Relaxed structures: P4bm Ba2TiSi2O8(110) on Pmc21 AlInN2(100) [wurtzite (11-20)]

1 cell of Ba2TiSi2O8(110) on 2 of AlInN2(100), with [001] along [001]; the film is strained by +4.1% and −4.5% in the plane and +0.7% along its normal. The learned potential PET-MAD placed the film on the substrate, for up to three pairs of terminations. DFT then relaxed up to 6 Å on each side of the interface, with the rest of the substrate held and the rest of the film rigid, and the same atoms of each slab alone.

The interface (24 Al, 12 Ba, 24 In, 48 N, 48 O, 12 Si and 6 Ti atoms), relaxed in r2SCAN+rVV10:
174
Lattice="5.3682 0 0 0 11.5243 0 0 0 51.2" pbc="T T F"
N 4.811 1.071 6.717
N 2.125 4.695 6.719
N 4.811 6.833 6.717
N 2.125 10.457 6.719
In 2.756 0.914 6.759
In 0.07 4.851 6.756
In 2.756 6.677 6.759
In 0.07 10.613 6.756
Al 5.357 1.952 8.278
N 1.869 2.113 8.262
N 4.555 3.653 8.262
Al 2.674 3.813 8.278
Al 5.357 7.714 8.278
N 1.869 7.875 8.262
N 4.555 9.415 8.262
Al 2.674 9.576 8.278
In 2.675 1.01 9.941
N 4.859 1.095 9.945
N 2.175 4.669 9.946
In 5.359 4.753 9.942
In 2.675 6.772 9.941
N 4.859 6.857 9.945
N 2.175 10.431 9.946
In 5.359 10.515 9.942
Al 0.011 1.957 11.577
N 1.888 2.109 11.577
N 4.572 3.653 11.577
Al 2.695 3.805 11.577
Al 0.011 7.719 11.577
N 1.888 7.871 11.577
N 4.572 9.415 11.577
Al 2.695 9.568 11.577
In 2.688 1.014 13.221
N 4.87 1.093 13.221
In 0.004 4.748 13.221
N 2.185 4.669 13.221
In 2.688 6.776 13.221
N 4.87 6.855 13.221
N 2.185 10.431 13.221
In 0.004 10.511 13.221
Al 0.011 1.957 14.865
N 1.888 2.109 14.865
N 4.572 3.653 14.865
Al 2.695 3.805 14.865
Al 0.011 7.719 14.865
N 1.888 7.871 14.865
N 4.572 9.415 14.865
Al 2.695 9.568 14.865
In 2.688 1.014 16.509
N 4.87 1.093 16.509
In 0.004 4.748 16.509
N 2.185 4.669 16.509
In 2.688 6.776 16.509
N 4.87 6.855 16.509
N 2.185 10.431 16.509
In 0.004 10.511 16.509
Al 0.011 1.957 18.154
N 1.888 2.109 18.154
N 4.572 3.653 18.154
Al 2.695 3.805 18.154
Al 0.011 7.719 18.154
N 1.888 7.871 18.154
N 4.572 9.415 18.154
Al 2.695 9.568 18.154
In 2.688 1.014 19.797
N 4.87 1.093 19.797
In 0.004 4.748 19.797
N 2.185 4.669 19.797
In 2.688 6.776 19.797
N 4.87 6.855 19.797
N 2.185 10.431 19.797
In 0.004 10.511 19.797
Al 0.023 1.971 21.419
Al 2.692 3.804 21.435
Al 0.007 7.705 21.412
Al 2.702 9.563 21.407
N 1.909 2.095 21.469
N 4.574 3.668 21.453
N 1.891 7.862 21.453
N 4.587 9.417 21.467
N 4.909 1.068 23.014
N 4.8 6.791 23.025
N 2.196 10.493 23.045
In 2.74 1.072 23.149
N 2.091 4.647 23.052
In 2.619 6.704 23.145
In 0.011 10.531 23.143
In 5.283 4.682 23.234
Al 0.052 7.848 24.405
Al 2.785 9.338 24.373
Al 5.355 1.951 24.642
N 4.403 3.482 24.718
Al 2.635 3.907 24.684
N 1.797 7.903 24.676
N 4.53 9.381 24.769
N 1.861 2.09 24.899
O 4.563 0.911 25.89
O 2.205 4.789 26.161
Ti 3.029 1.718 26.385
Ba 0.153 10.228 27.185
Si 3.099 4.635 27.497
O 2.086 0.669 27.577
O 4.519 5.288 27.598
O 3.291 2.978 27.688
O 1.874 8.337 27.807
O 2.216 4.896 28.938
O 4.367 0.416 29.031
Si 2.777 0.373 29.078
Ba 0.211 2.811 29.131
Si 2.667 8.905 29.053
O 4.267 8.974 29.059
Ba 0.167 6.747 29.299
O 2.101 10.442 29.308
O 2.091 1.205 30.27
O 2.048 8.293 30.428
Si 2.734 4.738 30.536
O 4.321 4.649 30.614
O 1.957 3.486 31.229
Ba 0.111 10.446 31.188
O 2.037 5.949 31.348
Ti 2.655 1.873 32.077
O 4.369 1.873 32.079
Ti 2.654 7.636 32.08
O 4.367 7.637 32.079
O 2.003 0.239 32.852
O 1.993 9.267 32.858
Ba 0.154 4.752 33.001
Si 2.742 10.515 33.563
O 4.335 10.513 33.578
O 2.061 2.604 33.804
O 2.066 6.902 33.804
Ba 0.165 0.993 35.119
Si 2.752 3.252 35.117
O 4.348 3.284 35.117
O 2.089 4.753 35.118
O 4.352 6.22 35.116
Si 2.756 6.253 35.117
Ba 0.165 8.514 35.114
O 2.154 10.519 35.117
O 2.061 2.603 36.428
O 2.066 6.904 36.428
Si 2.742 10.516 36.671
O 4.335 10.514 36.656
Ba 0.154 4.754 37.232
O 2 0.24 37.38
O 1.996 9.267 37.377
Ti 2.654 1.873 38.156
O 4.367 1.875 38.154
Ti 2.655 7.635 38.153
O 4.369 7.635 38.154
O 1.965 3.554 38.755
O 1.989 6.01 38.965
Ba 0.034 10.184 39.065
O 4.32 4.759 39.484
Si 2.738 4.722 39.59
O 1.998 8.278 39.916
O 2.317 1.489 40.047
O 2.244 10.595 40.632
Ba 0.076 2.766 40.737
Si 2.827 0.475 41.165
O 2.284 4.418 41.155
Si 2.614 9.059 41.199
O 4.213 8.945 41.337
O 4.406 0.419 41.365
Ba 0.398 6.638 41.565
O 4.655 4.456 42.445
O 1.744 8.947 42.538
O 2.03 0.808 42.607
Si 3.108 4.782 42.613
O 2.642 6.234 42.966
Ba 5.214 10.348 43.188
O 2.513 3.533 43.594
Ti 2.59 1.834 44.037
O 4.106 1.272 44.488

The strained slab of P4bm Ba2TiSi2O8(110) alone (12 Ba, 48 O, 12 Si and 6 Ti atoms), relaxed in r2SCAN+rVV10:
78
Lattice="5.3682 0 0 0 11.5243 0 0 0 32" pbc="T T F"
O 3.933 1.021 6.629
O 2.122 3.873 7.206
Ti 3.025 2.189 7.474
Ba 5.368 10.464 7.9
O 3.713 5.996 8.252
Si 3.007 4.616 8.371
O 4.063 3.307 8.548
O 1.644 8.412 8.586
O 1.935 1.261 8.705
O 4.142 9.026 9.709
O 2.112 4.605 9.839
Ba 0.12 6.737 9.839
Si 2.538 8.964 9.782
O 4.266 0.39 9.856
Si 2.678 0.452 9.93
O 1.935 10.536 9.855
Ba 0.143 2.635 10.454
O 2.103 1.072 11.302
O 2.047 8.431 11.26
Si 2.697 4.762 11.398
O 4.288 4.769 11.453
Ba 0.09 10.307 12.026
O 1.972 6.014 12.126
O 2.011 3.518 12.209
Ti 2.642 1.871 12.966
O 4.355 1.871 12.967
Ti 2.64 7.634 12.969
O 4.353 7.635 12.967
O 1.989 0.237 13.74
O 1.98 9.265 13.747
Ba 0.14 4.75 13.89
Si 2.728 10.513 14.452
O 4.322 10.511 14.467
O 2.047 2.602 14.693
O 2.053 6.9 14.693
Ba 0.151 0.991 16.008
Si 2.738 3.25 16.005
O 4.334 3.282 16.005
O 2.075 4.752 16.007
O 4.338 6.218 16.005
Si 2.743 6.251 16.005
Ba 0.151 8.512 16.003
O 2.14 10.517 16.006
O 2.047 2.601 17.317
O 2.053 6.902 17.317
O 4.322 10.512 17.544
Si 2.728 10.514 17.559
Ba 0.14 4.752 18.121
O 1.986 0.238 18.269
O 1.982 9.265 18.265
Ti 2.64 1.872 19.044
O 4.353 1.873 19.043
Ti 2.642 7.633 19.041
O 4.355 7.633 19.043
O 1.952 3.552 19.643
O 1.975 6.008 19.854
Ba 0.02 10.182 19.954
O 4.306 4.757 20.373
Si 2.724 4.72 20.479
O 1.984 8.276 20.805
O 2.303 1.487 20.936
O 2.23 10.593 21.52
Ba 0.062 2.764 21.626
O 2.27 4.417 22.044
Si 2.813 0.473 22.053
Si 2.6 9.057 22.088
O 4.199 8.943 22.226
O 4.392 0.417 22.254
Ba 0.384 6.636 22.454
O 4.642 4.454 23.334
O 1.73 8.945 23.426
O 2.016 0.806 23.496
Si 3.094 4.78 23.501
O 2.628 6.232 23.855
Ba 5.2 10.346 24.076
O 2.499 3.531 24.483
Ti 2.576 1.833 24.926
O 4.092 1.27 25.377

The interface (24 Al, 12 Ba, 24 In, 48 N, 48 O, 12 Si and 6 Ti atoms), relaxed in r2SCAN+rVV10:
174
Lattice="5.3682 0 0 0 11.5243 0 0 0 51.2" pbc="T T F"
N 1.823 2.096 6.564
N 4.508 3.668 6.562
N 1.823 7.858 6.564
N 4.508 9.431 6.562
Al 0.074 2.176 6.877
Al 2.759 3.588 6.878
Al 0.074 7.938 6.877
Al 2.759 9.351 6.878
In 2.658 0.975 8.148
In 5.342 4.79 8.149
In 2.658 6.738 8.148
In 5.342 10.552 8.149
N 4.833 1.093 8.27
N 2.15 4.671 8.271
N 4.833 6.856 8.27
N 2.15 10.434 8.271
Al 0.015 1.969 9.907
N 1.902 2.084 9.859
N 4.587 3.679 9.858
Al 2.7 3.794 9.906
Al 0.015 7.731 9.907
N 1.902 7.846 9.859
N 4.587 9.441 9.858
Al 2.7 9.556 9.906
In 2.688 1.014 11.519
N 4.87 1.093 11.519
In 0.004 4.748 11.519
N 2.185 4.669 11.519
In 2.688 6.776 11.519
N 4.87 6.855 11.519
N 2.185 10.431 11.519
In 0.004 10.511 11.519
Al 0.011 1.957 13.163
N 1.888 2.109 13.163
N 4.572 3.653 13.163
Al 2.695 3.805 13.163
Al 0.011 7.719 13.163
N 1.888 7.871 13.163
N 4.572 9.415 13.163
Al 2.695 9.568 13.163
In 2.688 1.014 14.807
N 4.87 1.093 14.807
In 0.004 4.748 14.807
N 2.185 4.669 14.807
In 2.688 6.776 14.807
N 4.87 6.855 14.807
N 2.185 10.431 14.807
In 0.004 10.511 14.807
Al 0.011 1.957 16.451
N 1.888 2.109 16.451
N 4.572 3.653 16.451
Al 2.695 3.805 16.451
Al 0.011 7.719 16.451
N 1.888 7.871 16.451
N 4.572 9.415 16.451
Al 2.695 9.568 16.451
In 2.688 1.014 18.095
N 4.87 1.093 18.095
In 0.004 4.748 18.095
N 2.185 4.669 18.095
In 2.688 6.776 18.095
N 4.87 6.855 18.095
N 2.185 10.431 18.095
In 0.004 10.511 18.095
Al 0.011 1.957 19.739
N 1.888 2.109 19.739
N 4.572 3.653 19.739
Al 2.695 3.805 19.739
Al 0.011 7.719 19.739
N 1.888 7.871 19.739
N 4.572 9.415 19.739
Al 2.695 9.568 19.739
N 4.848 1.052 21.301
N 2.17 4.703 21.324
In 2.678 0.985 21.399
In 5.364 4.769 21.369
In 2.682 6.803 21.391
N 4.868 6.876 21.391
N 2.176 10.397 21.422
In 5.346 10.48 21.432
Al 2.656 3.79 22.938
Al 5.324 1.912 22.95
N 1.83 2.106 22.999
N 4.531 3.629 22.984
Al 5.361 7.69 23.088
N 1.88 7.881 23.119
N 4.572 9.391 23.136
Al 2.699 9.583 23.092
N 4.71 1.045 24.423
N 2.129 4.628 24.505
In 2.75 6.572 24.536
In 0.074 4.644 24.589
N 4.835 6.704 24.637
In 5.356 10.65 24.714
In 2.67 1.283 24.77
N 2.151 10.45 24.752
O 1.958 2.05 26.537
O 4.535 9.816 26.497
Ti 2.768 10.008 26.515
Ba 5.191 7.184 27.352
O 2.117 8.639 27.609
O 2.333 11.271 27.738
Si 2.675 1.378 27.792
O 1.389 5.209 27.893
O 4.238 1.541 27.951
O 3.867 5.662 29.027
Si 2.272 5.644 29.143
O 1.881 1.751 29.218
Si 2.544 8.577 29.247
O 4.135 8.602 29.344
Ba 5.141 3.458 29.358
Ba 5.178 11.045 29.367
O 1.794 7.176 29.594
O 1.848 9.55 30.317
O 1.724 4.923 30.5
Si 2.371 1.514 30.795
O 3.954 1.439 30.865
O 1.584 0.234 31.414
Ba 5.105 7.09 31.36
O 1.642 2.694 31.609
Ti 2.303 4.39 32.233
O 4.016 4.391 32.231
Ti 2.304 10.151 32.23
O 4.017 10.151 32.231
O 1.642 6.021 33.011
O 1.651 8.518 33.004
Ba 5.171 1.506 33.154
Si 2.39 7.269 33.716
O 3.984 7.267 33.731
O 1.715 3.656 33.957
O 1.709 10.883 33.957
Si 2.401 0.006 35.269
O 3.996 0.038 35.269
O 1.738 1.508 35.271
Si 2.405 3.007 35.269
O 4.001 2.974 35.269
Ba 5.182 5.268 35.267
O 1.802 7.273 35.27
Ba 5.181 9.271 35.272
O 1.715 3.658 36.581
O 1.71 10.881 36.581
Si 2.39 7.27 36.823
O 3.984 7.268 36.809
Ba 5.171 1.508 37.385
O 1.644 6.021 37.529
O 1.648 8.518 37.533
Ti 2.304 4.389 38.305
O 4.017 4.389 38.307
Ti 2.303 10.152 38.308
O 4.016 10.153 38.307
O 1.614 0.308 38.907
O 1.637 2.764 39.118
Ba 5.05 6.938 39.218
O 3.968 1.513 39.637
Si 2.386 1.476 39.743
O 1.646 5.032 40.069
O 1.965 9.768 40.2
O 1.892 7.349 40.784
Ba 5.093 11.045 40.889
O 1.932 1.173 41.308
Si 2.475 8.753 41.317
Si 2.262 5.813 41.352
O 3.862 5.699 41.489
O 4.054 8.697 41.518
Ba 0.046 3.392 41.718
O 4.304 1.21 42.598
O 1.392 5.701 42.69
Si 2.756 1.536 42.765
O 1.678 9.086 42.76
O 2.29 2.988 43.118
Ba 4.862 7.102 43.34
O 2.161 0.286 43.747
Ti 2.238 10.113 44.19
O 3.754 9.55 44.641
